Relaxed crystal structures

SrBiSe2F (P21/m), relaxed in r2SCAN+rVV10:
{"group": "P2_1/m", "cell": {"a": 4.154, "b": 4.143, "c": 14.502, "beta": 89.14}, "sites": [["Sr", "2e", 0.2454, 0.25, 0.0957], ["Bi", "2e", 0.2712, 0.25, 0.6338], ["Se", "2e", 0.2555, 0.25, 0.3959], ["Se", "2e", 0.2596, 0.25, 0.8144], ["F", "2e", 0.7504, 0.25, 0.0001]]}

BaSrMgP2 (Cmc21), relaxed in r2SCAN+rVV10:
{"group": "Cmc2_1", "cell": {"a": 4.42, "b": 17.11, "c": 7.476}, "sites": [["Ba", "4a", 0, 0.203, 0], ["Sr", "4a", 0, 0.034, 0.3181], ["Mg", "4a", 0, 0.4084, 0.1673], ["P", "4a", 0, 0.1632, 0.5861], ["P", "4a", 0, 0.445, 0.521]]}
